Relaxed point defects in LiTa3O8 (P21/c)

Each is one defect in a periodic cell, named by the atoms that it adds and removes. Nearby atoms may have rearranged, and its site needn't be the most stable one. Unless it was free, the lattice is the bulk crystal's, which may come from another functional.

W in place of one Ta atom (Li8O64Ta23W, atomic moments summing to 1 μB), loosely relaxed in r2SCAN:
96
Lattice="7.4633 -5.0443 0.0059 7.4633 5.0443 0.0059 2.9227 0 14.5844" pbc="T T T"
O 9.945 -0.562 0.616
O 2.461 -0.525 0.578
O 6.136 -2.187 0.709
O 6.161 2.856 0.698
Ta 5.236 1.236 1.13
Ta 12.693 1.221 1.146
Li 8.901 -3.798 1.173
Li 8.861 1.247 1.161
O 7.037 0.331 1.447
O 14.487 0.33 1.449
O 3.595 2.128 1.487
O 11.024 2.132 1.484
O 12.154 -0.432 2.237
O 8.514 -2.009 2.268
O 4.698 -0.419 2.255
O 8.515 3.018 2.267
Ta 2.963 -1.311 2.424
Ta 6.806 -1.309 2.369
Ta 6.802 3.736 2.372
W 10.416 -1.31 2.452
O 5.838 -2.966 3.148
O 5.845 2.086 3.147
O 2.121 0.343 3.177
O 9.648 0.355 3.202
O 10.48 -2.167 4.06
O 10.527 2.875 4.125
O 6.803 -0.44 4.159
O 14.266 -0.441 4.16
Ta 9.672 -3.878 4.888
Ta 5.858 1.212 4.913
Ta 9.699 1.221 4.874
Ta 13.308 1.215 4.927
O 7.96 -2.946 5.044
O 4.132 0.524 5.023
O 7.941 2.101 5.043
O 11.607 0.493 5.063
O 9.091 -0.394 5.815
O 9.08 4.638 5.818
O 5.629 -2.194 5.864
O 5.611 2.852 5.865
Li 3.796 -1.292 6.154
Ta 7.421 -1.289 6.162
Li 11.237 -1.273 6.176
Ta 7.384 3.739 6.174
O 6.511 0.34 6.592
O 13.982 0.341 6.602
O 10.198 -3.044 6.712
O 10.192 1.995 6.728
O 7.66 -1.99 7.871
O 7.648 3.048 7.877
O 3.873 -0.335 7.996
O 11.338 -0.335 8.013
Ta 10.43 -3.748 8.424
Ta 10.43 1.296 8.435
Li 6.607 1.287 8.453
Li 14.072 1.294 8.454
O 12.223 -2.847 8.737
O 12.223 2.198 8.737
O 8.764 -4.652 8.769
O 8.762 0.394 8.777
O 9.894 -2.101 9.552
O 6.245 -0.497 9.556
O 13.71 -0.494 9.566
O 9.893 2.948 9.553
Ta 4.535 -1.212 9.67
Ta 8.153 -1.213 9.723
Ta 12.001 -1.215 9.68
Ta 8.152 3.835 9.732
O 3.572 0.445 10.433
O 11.039 0.44 10.449
O 7.322 -2.863 10.476
O 7.326 2.185 10.478
O 8.259 -0.341 11.408
O 15.724 -0.338 11.418
O 12.006 -2.078 11.459
O 12.004 2.962 11.451
Ta 11.042 -3.736 12.219
Ta 7.428 1.306 12.166
Ta 11.045 1.307 12.225
Ta 14.888 1.314 12.172
O 9.333 -3.018 12.333
O 5.683 0.422 12.328
O 13.151 0.419 12.35
O 9.337 2.025 12.331
O 6.818 -2.126 13.109
O 14.28 -2.132 13.115
O 3.355 -0.327 13.15
O 10.826 -0.325 13.175
Li 8.972 -1.231 13.443
Li 8.971 3.814 13.441
Ta 5.148 -1.226 13.456
Ta 12.615 -1.233 13.476
O 11.708 -2.863 13.89
O 11.711 2.186 13.891
O 7.919 0.525 14.002
O 15.38 0.529 14.017

W in place of one Ta atom (Li16O128Ta47W, charge +1), loosely relaxed in r2SCAN:
192
Lattice="7.4633 -10.0887 0.0059 7.4633 10.0887 0.0059 2.9227 0 14.5844" pbc="T T T"
O 9.932 -5.607 0.614
O 2.468 -0.523 0.578
O 9.933 -0.534 0.587
O 9.931 4.512 0.591
O 6.152 -7.235 0.71
O 6.141 -2.183 0.71
O 6.119 2.864 0.724
O 6.137 7.901 0.698
Ta 5.239 -3.814 1.129
Li 8.871 -3.801 1.142
Li 1.402 1.223 1.146
Ta 5.248 1.214 1.139
Ta 12.698 1.224 1.136
Ta 5.237 6.29 1.126
Li 8.891 1.222 1.152
Li 8.867 6.264 1.16
O 7.035 -4.714 1.437
O 7.021 0.332 1.434
O 14.491 0.321 1.445
O 3.568 -2.917 1.483
O 11.02 -2.929 1.494
O 11.035 2.129 1.489
O 3.563 2.184 1.513
O 6.99 5.35 1.461
O 8.541 -7.043 2.259
O 4.717 -5.475 2.262
O 8.511 -2.027 2.263
O 4.695 -0.422 2.263
O 12.168 -0.431 2.264
O 8.527 3.003 2.264
O 4.621 4.585 2.273
O 8.511 8.067 2.261
W 10.412 -6.353 2.432
Ta 6.801 -6.347 2.373
Ta 2.955 -1.318 2.426
Ta 6.803 -1.313 2.383
Ta 10.421 -1.312 2.434
Ta 14.263 -1.308 2.389
Ta 6.826 3.704 2.394
Ta 10.436 3.735 2.439
O 5.85 -2.961 3.148
O 9.638 -4.758 3.178
O 13.304 -2.972 3.151
O 9.594 0.336 3.187
O 2.133 0.35 3.174
O 5.846 2.074 3.153
O 13.32 2.08 3.153
O 9.591 5.38 3.186
O 3.057 2.89 4.031
O 6.82 -5.486 4.149
O 3.061 -2.18 4.117
O 10.527 -2.196 4.117
O 10.533 2.861 4.123
O 6.814 -0.444 4.154
O 14.276 -0.446 4.161
O 6.802 4.595 4.153
Ta 5.855 -3.835 4.925
Ta 9.712 -3.83 4.903
Ta 2.217 1.154 4.892
Ta 5.864 1.213 4.937
Ta 9.7 1.21 4.874
Ta 13.315 1.212 4.927
Ta 5.861 6.252 4.924
Ta 9.7 6.253 4.873
O 7.973 -7.994 5.034
O 11.614 -4.551 5.049
O 7.964 -2.957 5.042
O 4.14 0.52 5.033
O 11.608 0.497 5.045
O 7.954 2.094 5.045
O 11.607 5.543 5.044
O 7.951 7.136 5.043
O 9.108 -5.457 5.798
O 1.626 -0.412 5.813
O 9.096 -0.397 5.82
O 9.09 4.65 5.82
O 5.637 -2.2 5.862
O 13.084 -2.197 5.874
O 13.104 2.847 5.867
O 5.629 2.85 5.868
Li 3.786 -1.298 6.148
Ta 7.425 -6.343 6.17
Li 11.256 -6.324 6.195
Ta 7.427 -1.299 6.171
Li 11.233 -1.29 6.156
Ta 14.858 -1.315 6.184
Ta 7.426 3.746 6.178
Li 11.241 3.75 6.155
O 6.527 -4.711 6.591
O 6.517 0.329 6.598
O 13.987 0.335 6.596
O 6.517 5.378 6.594
O 10.201 -8.087 6.711
O 10.189 -3.063 6.72
O 10.19 1.991 6.723
O 10.189 7.036 6.723
O 7.669 -7.042 7.87
O 7.666 -1.999 7.873
O 7.661 3.045 7.878
O 7.655 8.086 7.876
O 11.34 -5.375 8.016
O 3.872 -0.332 7.997
O 11.335 -0.337 8.007
O 11.335 4.708 8.007
Ta 10.429 -3.75 8.448
Ta 2.966 1.297 8.421
Ta 10.428 1.293 8.433
Ta 10.429 6.336 8.431
Li 6.611 -3.755 8.45
Li 6.612 1.288 8.453
Li 14.075 1.291 8.455
Li 6.609 6.33 8.455
O 4.756 -2.849 8.726
O 12.219 -2.848 8.735
O 4.758 2.196 8.729
O 12.22 2.194 8.734
O 8.76 -4.652 8.775
O 8.757 0.393 8.779
O 16.223 0.392 8.774
O 8.757 5.437 8.777
O 9.896 -7.141 9.555
O 6.247 -5.55 9.551
O 9.893 -2.097 9.558
O 6.245 -0.505 9.553
O 13.711 -0.502 9.558
O 9.894 2.947 9.558
O 6.246 4.541 9.558
O 9.893 7.993 9.553
Ta 8.152 -6.255 9.733
Ta 11.999 -6.262 9.681
Ta 4.531 -1.216 9.668
Ta 8.15 -1.207 9.731
Ta 11.998 -1.213 9.677
Ta 15.618 -1.205 9.738
Ta 8.156 3.839 9.731
Ta 11.997 3.828 9.675
O 11.035 -4.602 10.443
O 3.572 0.446 10.433
O 11.038 0.441 10.443
O 11.038 5.486 10.443
O 7.32 -2.864 10.474
O 14.783 -2.863 10.48
O 7.316 2.181 10.476
O 14.783 2.179 10.478
O 8.262 -5.386 11.414
O 4.541 -2.08 11.445
O 8.259 -0.342 11.419
O 15.726 -0.34 11.42
O 8.261 4.701 11.418
O 12.006 -2.083 11.454
O 4.547 2.968 11.458
O 12.005 2.964 11.454
Ta 7.425 -3.73 12.158
Ta 11.046 -3.737 12.224
Ta 3.581 1.302 12.213
Ta 7.426 1.313 12.154
Ta 11.045 1.307 12.221
Ta 14.89 1.317 12.166
Ta 11.048 6.35 12.221
Ta 7.427 6.36 12.156
O 9.335 -8.069 12.336
O 13.15 -4.621 12.346
O 9.334 -3.026 12.338
O 5.685 0.425 12.333
O 13.15 0.427 12.338
O 9.331 2.017 12.341
O 13.149 5.47 12.341
O 9.333 7.06 12.339
O 6.822 -2.13 13.114
O 14.286 -2.129 13.118
O 6.82 2.914 13.119
O 14.286 2.916 13.119
O 10.826 -5.37 13.17
O 3.358 -0.329 13.154
O 10.824 -0.327 13.162
O 10.823 4.717 13.165
Li 8.97 -6.277 13.439
Li 8.967 -1.231 13.437
Li 16.43 -1.23 13.435
Li 8.967 3.813 13.442
Ta 12.613 -6.281 13.457
Ta 5.152 -1.231 13.456
Ta 12.617 -1.227 13.459
Ta 12.615 3.815 13.465
O 11.708 -7.906 13.892
O 11.709 -2.857 13.889
O 11.707 2.186 13.891
O 11.708 7.23 13.891
O 7.92 -4.52 14.016
O 7.909 0.53 14.025
O 15.382 0.524 14.019
O 7.911 5.567 14.021

Mo in place of one Ta atom (Li8MoO64Ta23, charge -1, atomic moments summing to 1.9 μB), loosely relaxed in r2SCAN:
96
Lattice="7.4633 -5.0443 0.0059 7.4633 5.0443 0.0059 2.9227 0 14.5844" pbc="T T T"
O 2.463 -0.525 0.57
O 9.951 -0.497 0.554
O 6.128 -2.195 0.717
O 6.171 2.846 0.691
Ta 5.236 1.234 1.147
Li 8.912 -3.78 1.189
Li 8.858 1.243 1.193
Ta 12.671 1.204 1.163
O 7.036 0.321 1.447
O 14.516 0.345 1.428
O 3.591 2.127 1.466
O 11.018 2.133 1.484
O 12.244 -0.427 2.245
O 8.48 -2.054 2.285
O 4.681 -0.417 2.253
O 8.505 3.037 2.267
Ta 2.937 -1.307 2.443
Ta 6.802 -1.325 2.371
Mo 10.385 -1.309 2.391
Ta 6.772 3.771 2.363
O 5.849 2.076 3.139
O 5.824 -2.974 3.156
O 2.129 0.344 3.181
O 9.598 0.354 3.187
O 10.485 -2.184 4.123
O 10.527 2.864 4.129
O 6.801 -0.449 4.169
O 14.288 -0.44 4.174
Ta 9.696 1.193 4.85
Ta 9.719 -3.779 4.851
Ta 5.854 1.225 4.916
Ta 13.311 1.211 4.935
O 4.142 0.503 5.04
O 7.952 2.095 5.046
O 7.937 -2.952 5.066
O 11.603 0.491 5.056
O 9.085 -0.397 5.829
O 9.091 4.653 5.82
O 5.612 -2.198 5.873
O 5.628 2.851 5.862
Li 3.759 -1.285 6.12
Li 11.248 -1.286 6.137
Ta 7.407 -1.289 6.152
Ta 7.443 3.764 6.151
O 6.509 0.342 6.597
O 13.973 0.333 6.609
O 10.191 -3.044 6.733
O 10.193 1.996 6.727
O 7.649 -1.987 7.872
O 7.661 3.056 7.874
O 3.869 -0.341 7.995
O 11.334 -0.34 8.002
Ta 10.428 -3.755 8.43
Li 6.613 1.295 8.43
Ta 10.431 1.296 8.421
Li 14.077 1.289 8.439
O 12.225 -2.852 8.734
O 12.226 2.193 8.736
O 8.761 -4.649 8.779
O 8.762 0.396 8.775
O 9.894 -2.099 9.55
O 6.242 -0.492 9.553
O 13.706 -0.496 9.559
O 9.897 2.946 9.553
Ta 4.534 -1.214 9.664
Ta 8.149 -1.214 9.713
Ta 11.998 -1.216 9.668
Ta 8.148 3.82 9.717
O 3.578 0.441 10.436
O 11.039 0.438 10.441
O 7.328 -2.859 10.478
O 7.329 2.182 10.481
O 12.004 -2.082 11.443
O 8.255 -0.339 11.4
O 15.718 -0.337 11.407
O 12.005 2.962 11.444
Ta 11.048 -3.733 12.226
Ta 7.432 1.302 12.177
Ta 11.046 1.308 12.217
Ta 14.896 1.307 12.174
O 9.34 -3.013 12.329
O 5.685 0.422 12.329
O 13.149 0.429 12.327
O 9.339 2.03 12.325
O 6.818 -2.126 13.103
O 14.284 -2.128 13.107
O 3.355 -0.33 13.144
O 10.819 -0.327 13.153
Ta 5.149 -1.229 13.459
Li 8.969 -1.238 13.471
Ta 12.618 -1.218 13.465
Li 8.97 3.812 13.451
O 11.714 -2.859 13.885
O 11.709 2.183 13.884
O 7.927 0.527 14.002
O 15.385 0.532 14.009

Mo in place of one Ta atom (Li8MoO64Ta23, charge -3, atomic moments summing to 2 μB), loosely relaxed in r2SCAN:
96
Lattice="7.4633 -5.0443 0.0059 7.4633 5.0443 0.0059 2.9227 0 14.5844" pbc="T T T"
O 9.946 -0.483 0.505
O 2.469 -0.532 0.569
O 6.132 -2.188 0.716
O 6.177 2.852 0.693
Li 8.932 -3.757 1.209
Ta 5.205 1.236 1.161
Li 8.858 1.248 1.205
Ta 12.669 1.213 1.182
O 14.545 0.357 1.429
O 3.594 2.084 1.432
O 7.056 0.327 1.453
O 11.021 2.137 1.501
O 8.475 -2.053 2.286
O 4.69 -0.422 2.258
O 12.285 -0.394 2.269
O 8.504 3.043 2.273
Ta 6.76 3.783 2.345
Ta 2.923 -1.286 2.447
Ta 6.812 -1.31 2.365
Mo 10.379 -1.265 2.365
O 5.845 2.074 3.138
O 5.831 -2.967 3.159
O 2.132 0.348 3.193
O 9.559 0.401 3.222
O 10.538 2.889 4.141
O 10.515 -2.204 4.158
O 6.799 -0.446 4.178
O 14.294 -0.441 4.18
Ta 9.695 1.222 4.848
Ta 9.749 -3.73 4.856
Ta 5.844 1.234 4.924
Ta 13.312 1.217 4.94
O 7.937 2.102 5.048
O 7.928 -2.945 5.067
O 4.151 0.473 5.059
O 11.601 0.497 5.057
O 9.078 -0.386 5.849
O 9.095 4.649 5.837
O 5.601 -2.194 5.872
O 5.611 2.856 5.86
Li 3.745 -1.275 6.105
Ta 7.415 -1.279 6.139
Li 11.242 -1.272 6.116
Ta 7.455 3.777 6.133
O 6.505 0.349 6.6
O 13.967 0.342 6.612
O 10.189 -3.049 6.749
O 10.197 2.009 6.746
O 7.642 -1.996 7.861
O 7.648 3.048 7.858
O 3.876 -0.348 7.989
O 11.339 -0.342 7.988
Li 6.618 1.278 8.427
Ta 10.423 1.29 8.432
Li 14.086 1.27 8.443
Ta 10.421 -3.765 8.45
O 12.24 -2.868 8.728
O 12.247 2.177 8.739
O 8.765 -4.664 8.773
O 8.769 0.389 8.767
O 9.911 -2.1 9.543
O 6.229 -0.493 9.551
O 13.695 -0.501 9.554
O 9.925 2.943 9.561
Ta 4.523 -1.23 9.652
Ta 8.122 -1.244 9.706
Ta 11.987 -1.23 9.65
Ta 8.127 3.779 9.699
O 3.578 0.438 10.434
O 11.037 0.435 10.435
O 7.348 -2.87 10.477
O 7.334 2.159 10.473
O 12.005 -2.093 11.429
O 8.233 -0.343 11.392
O 15.678 -0.344 11.386
O 12.014 2.961 11.448
Ta 11.057 -3.742 12.23
Ta 7.451 1.284 12.188
Ta 11.057 1.3 12.214
Ta 14.918 1.281 12.186
O 9.351 -3.008 12.333
O 5.674 0.425 12.34
O 13.129 0.436 12.323
O 9.346 2.034 12.325
O 6.812 -2.118 13.106
O 14.283 -2.127 13.091
O 3.34 -0.339 13.138
O 10.798 -0.334 13.134
Ta 5.155 -1.237 13.449
Ta 12.619 -1.218 13.441
Li 8.963 -1.251 13.475
Li 8.962 3.8 13.454
O 11.709 -2.861 13.884
O 11.702 2.181 13.888
O 7.932 0.516 14.004
O 15.382 0.53 14.029

Mo in place of one Ta atom (Li8MoO64Ta23, charge -2, atomic moments summing to 2.8 μB), loosely relaxed in r2SCAN:
96
Lattice="7.4633 -5.0443 0.0059 7.4633 5.0443 0.0059 2.9227 0 14.5844" pbc="T T T"
O 9.949 -0.488 0.501
O 2.465 -0.53 0.564
O 6.132 -2.193 0.715
O 6.181 2.847 0.692
Li 8.925 -3.765 1.209
Ta 5.207 1.235 1.16
Li 8.861 1.24 1.207
Ta 12.67 1.21 1.179
O 7.051 0.321 1.449
O 14.537 0.353 1.42
O 3.598 2.086 1.428
O 11.016 2.135 1.485
O 8.475 -2.054 2.283
O 4.684 -0.426 2.255
O 12.282 -0.394 2.264
O 8.507 3.046 2.272
Ta 6.763 3.78 2.347
Ta 6.814 -1.313 2.366
Mo 10.381 -1.269 2.364
Ta 2.929 -1.301 2.459
O 5.847 2.071 3.137
O 5.825 -2.972 3.155
O 2.124 0.343 3.179
O 9.555 0.398 3.218
O 10.541 2.885 4.144
O 10.51 -2.21 4.153
O 6.8 -0.45 4.181
O 14.297 -0.444 4.183
Ta 9.746 -3.741 4.837
Ta 9.69 1.205 4.847
Ta 5.844 1.231 4.921
Ta 13.312 1.213 4.935
O 7.931 -2.948 5.072
O 4.148 0.475 5.06
O 11.6 0.498 5.059
O 7.942 2.103 5.056
O 9.096 4.647 5.841
O 5.605 -2.201 5.878
O 9.08 -0.389 5.854
O 5.618 2.851 5.867
Li 3.747 -1.281 6.104
Ta 7.411 -1.284 6.14
Li 11.247 -1.28 6.111
Ta 7.457 3.777 6.14
O 6.504 0.345 6.602
O 13.964 0.335 6.613
O 10.186 -3.047 6.747
O 10.196 2.009 6.75
O 7.643 -1.988 7.874
O 7.655 3.058 7.877
O 3.869 -0.347 7.997
O 11.333 -0.344 7.998
Ta 10.422 -3.764 8.434
Li 6.611 1.293 8.415
Ta 10.431 1.292 8.425
Li 14.079 1.284 8.429
O 12.225 -2.86 8.733
O 12.232 2.188 8.742
O 8.758 -4.653 8.786
O 8.762 0.394 8.778
O 9.894 -2.101 9.547
O 6.238 -0.491 9.551
O 13.701 -0.497 9.558
O 9.9 2.944 9.557
Ta 4.534 -1.217 9.663
Ta 8.143 -1.225 9.703
Ta 11.994 -1.222 9.66
Ta 8.139 3.801 9.711
O 3.576 0.435 10.437
O 11.04 0.433 10.439
O 7.333 -2.859 10.485
O 7.336 2.176 10.481
O 11.997 -2.095 11.428
O 8.249 -0.341 11.388
O 15.711 -0.339 11.401
O 12.006 2.96 11.441
Ta 11.049 -3.741 12.229
Ta 7.438 1.29 12.193
Ta 11.047 1.306 12.214
Ta 14.901 1.295 12.183
O 9.343 -3.015 12.327
O 5.681 0.417 12.327
O 13.145 0.434 12.312
O 9.342 2.034 12.321
O 6.818 -2.128 13.102
O 14.284 -2.131 13.082
O 3.351 -0.341 13.141
O 10.807 -0.331 13.133
Ta 12.614 -1.22 13.445
Ta 5.152 -1.233 13.46
Li 8.97 -1.246 13.489
Li 8.966 3.804 13.469
O 11.711 -2.867 13.878
O 11.711 2.177 13.88
O 7.932 0.519 13.993
O 15.39 0.536 14.01

Mo in place of one Ta atom (Li16MoO128Ta47, charge +1), loosely relaxed in r2SCAN:
192
Lattice="7.4633 -10.0887 0.0059 7.4633 10.0887 0.0059 2.9227 0 14.5844" pbc="T T T"
O 9.934 -5.573 0.593
O 2.464 -0.524 0.587
O 9.934 -0.525 0.581
O 9.938 4.514 0.587
O 6.149 -7.231 0.709
O 6.143 -2.188 0.713
O 6.142 2.861 0.715
O 6.142 7.9 0.716
Ta 5.23 -3.819 1.131
Ta 5.238 1.231 1.135
Ta 12.704 1.229 1.134
Ta 5.24 6.266 1.138
Li 8.882 -3.815 1.156
Li 1.416 1.232 1.156
Li 8.891 1.24 1.154
Li 8.887 6.274 1.162
O 7.026 -4.712 1.441
O 7.039 0.335 1.436
O 14.491 0.324 1.449
O 7.029 5.371 1.446
O 3.567 -2.91 1.486
O 11.029 -2.919 1.497
O 3.565 2.124 1.49
O 11.035 2.127 1.489
O 8.52 -7.067 2.27
O 4.704 -5.47 2.261
O 8.514 -2.022 2.263
O 4.707 -0.423 2.261
O 12.164 -0.426 2.262
O 8.52 3.023 2.267
O 4.701 4.617 2.267
O 8.518 8.069 2.271
Ta 6.808 -6.351 2.376
Ta 10.427 -6.367 2.441
Ta 2.961 -1.307 2.44
Ta 6.806 -1.292 2.364
Ta 10.42 -1.297 2.4
Ta 14.269 -1.313 2.385
Ta 6.809 3.735 2.384
Ta 10.426 3.729 2.443
O 5.83 -2.957 3.144
O 9.586 -4.709 3.198
O 13.307 -2.965 3.164
O 2.131 0.347 3.192
O 9.597 0.336 3.188
O 5.851 2.074 3.153
O 13.314 2.083 3.158
O 9.599 5.384 3.191
O 6.814 -5.482 4.149
O 3.072 -2.179 4.125
O 10.519 -2.178 4.122
O 3.067 2.873 4.134
O 10.534 2.856 4.128
O 6.809 -0.463 4.16
O 14.278 -0.429 4.164
O 6.813 4.599 4.161
Ta 9.729 -3.788 4.838
Ta 5.856 -3.832 4.871
Ta 2.247 1.215 4.878
Ta 5.864 1.203 4.926
Ta 9.703 1.204 4.877
Ta 13.332 1.213 4.927
Ta 5.853 6.25 4.933
Ta 9.7 6.255 4.876
O 4.143 0.503 5.045
O 7.962 2.085 5.048
O 11.617 5.541 5.045
O 7.956 7.137 5.047
O 7.957 -7.953 5.072
O 11.598 -4.56 5.063
O 7.947 -2.992 5.062
O 11.619 0.51 5.054
O 8.998 -5.489 5.813
O 1.623 -0.386 5.819
O 9.097 -0.411 5.819
O 9.101 4.648 5.826
O 5.646 -2.24 5.888
O 13.092 -2.199 5.873
O 5.645 2.834 5.872
O 13.142 2.878 5.871
Li 3.788 -1.301 6.149
Li 11.297 -6.37 6.176
Mo 7.43 -6.333 6.186
Ta 7.425 -1.309 6.18
Li 11.24 -1.296 6.161
Ta 14.885 -1.297 6.178
Ta 7.434 3.745 6.172
Li 11.231 3.755 6.158
O 6.534 -4.801 6.593
O 6.517 0.316 6.598
O 13.983 0.34 6.604
O 6.518 5.372 6.597
O 10.201 -8.096 6.735
O 10.174 -3.087 6.725
O 10.194 1.989 6.727
O 10.197 7.034 6.727
O 7.688 -7.023 7.78
O 7.667 -2.009 7.884
O 7.671 3.044 7.876
O 7.666 8.09 7.874
O 11.331 -5.39 8.008
O 3.876 -0.344 8.002
O 11.335 -0.343 8.007
O 11.35 4.705 8.003
Ta 10.428 -3.761 8.442
Ta 2.97 1.283 8.434
Ta 10.429 1.288 8.434
Li 6.616 6.331 8.45
Ta 10.437 6.333 8.433
Li 6.628 -3.745 8.509
Li 14.051 1.242 8.469
Li 6.615 1.287 8.45
O 4.768 -2.856 8.736
O 12.217 -2.858 8.731
O 4.759 2.192 8.735
O 12.229 2.185 8.723
O 8.75 -4.663 8.779
O 8.76 0.389 8.776
O 16.217 0.393 8.78
O 8.77 5.432 8.779
O 6.275 -5.577 9.525
O 9.884 -7.144 9.552
O 9.894 -2.103 9.56
O 6.252 -0.507 9.557
O 13.709 -0.517 9.561
O 9.908 2.947 9.556
O 6.253 4.539 9.554
O 9.902 7.987 9.556
Ta 12.006 -6.262 9.678
Ta 4.538 -1.219 9.673
Ta 8.157 -1.206 9.736
Ta 11.995 -1.225 9.676
Ta 15.623 -1.217 9.735
Ta 8.161 3.831 9.731
Ta 12.006 3.817 9.667
Ta 8.171 -6.225 9.806
O 11.035 -4.609 10.445
O 3.577 0.439 10.44
O 11.043 0.437 10.44
O 11.058 5.478 10.443
O 7.324 -2.871 10.482
O 14.79 -2.868 10.481
O 7.327 2.178 10.476
O 14.788 2.178 10.458
O 8.264 -0.344 11.421
O 15.728 -0.342 11.416
O 4.543 2.963 11.448
O 12.015 2.961 11.445
O 8.266 4.699 11.416
O 8.292 -5.384 11.453
O 4.549 -2.082 11.451
O 12.01 -2.086 11.454
Ta 7.422 -3.696 12.189
Ta 11.05 -3.742 12.226
Ta 3.587 1.308 12.216
Ta 7.43 1.314 12.164
Ta 11.049 1.308 12.218
Ta 14.895 1.313 12.157
Ta 11.051 6.349 12.219
Ta 7.433 6.351 12.16
O 9.337 -8.065 12.329
O 13.151 -4.62 12.342
O 9.339 -3.022 12.345
O 5.687 0.425 12.338
O 13.155 0.424 12.332
O 9.338 2.019 12.337
O 13.164 5.47 12.337
O 9.34 7.06 12.336
O 6.827 -2.115 13.127
O 14.291 -2.13 13.116
O 6.825 2.914 13.116
O 14.291 2.915 13.107
O 10.827 -5.373 13.168
O 3.356 -0.327 13.16
O 10.83 -0.327 13.158
O 10.834 4.715 13.159
Li 8.978 -1.225 13.446
Ta 12.62 -1.232 13.45
Li 16.431 -1.235 13.447
Li 8.975 3.812 13.442
Li 8.976 -6.28 13.452
Ta 12.62 -6.273 13.471
Ta 5.138 -1.219 13.468
Ta 12.622 3.816 13.467
O 11.71 -7.903 13.891
O 11.714 -2.856 13.889
O 11.717 2.185 13.885
O 11.714 7.229 13.89
O 7.917 -4.523 14.017
O 7.923 0.528 14.019
O 15.383 0.531 14.013
O 7.922 5.571 14.018
